Relaxed point defects in OsRe7Al8Si8 (I4mm)

Each is one defect in a periodic cell, named by the atoms that it adds and removes. Nearby atoms may have rearranged, and its site needn't be the most stable one. Unless it was free, the lattice is the bulk crystal's, which may come from another functional.

One interstitial H atom (Al16HOs2Re14Si16), relaxed in r2SCAN with the lattice free:
49
Lattice="-6.4174 6.3353 0.0043 12.8341 -0.0007 -0.0087 9.6316 -9.5028 -7.9999" pbc="T T T"
Os 16.08 -9.486 -8
Re 19.191 -9.479 -7.999
Os 22.212 -9.477 -7.99
Re 6.42 -6.296 -7.992
Re 9.621 -6.329 -7.993
Re 12.84 -6.334 -8
Re 16.035 -6.3 -7.999
Si 11.24 -7.949 -6.778
Si 14.459 -7.873 -6.759
Si 17.653 -7.873 -6.776
Si 20.798 -7.88 -6.764
Si 8.042 -4.767 -6.755
Si 11.242 -4.754 -6.773
Si 4.817 -4.686 -6.772
Si 14.38 -4.74 -6.76
Al 6.403 -6.297 -5.372
Al 9.632 -6.334 -5.387
Al 12.825 -6.333 -5.393
Al 16.04 -6.296 -5.394
Al 6.455 -3.159 -5.398
Al 9.633 -3.154 -5.387
Al 12.813 -3.136 -5.388
Al 16 -3.141 -5.406
Re 4.801 -4.716 -4.003
Re 11.233 -4.735 -4.011
Re 14.422 -4.727 -4.009
Re 4.82 -1.582 -4.01
Re 8.026 -1.569 -4.006
Re 11.215 -1.557 -4.004
Re 1.593 -1.549 -3.981
Re 1.615 1.59 -3.983
Si 6.414 -3.159 -2.787
Si 9.628 -3.158 -2.782
Si 3.198 -3.137 -2.785
Si 12.817 -3.135 -2.785
Si 3.261 0.011 -2.767
Si 6.424 0.013 -2.811
Si 9.602 0.028 -2.779
Si 12.794 0.027 -2.773
Al 4.855 -1.587 -1.403
Al 8.014 -1.575 -1.393
Al 11.179 -1.567 -1.398
Al 14.419 -1.591 -1.398
Al 1.59 1.63 -1.389
Al 4.854 1.617 -1.401
Al 8.007 1.615 -1.393
Al 11.179 1.617 -1.401
H 1.763 0.018 -0.451
Re 3.382 0.015 -0.015
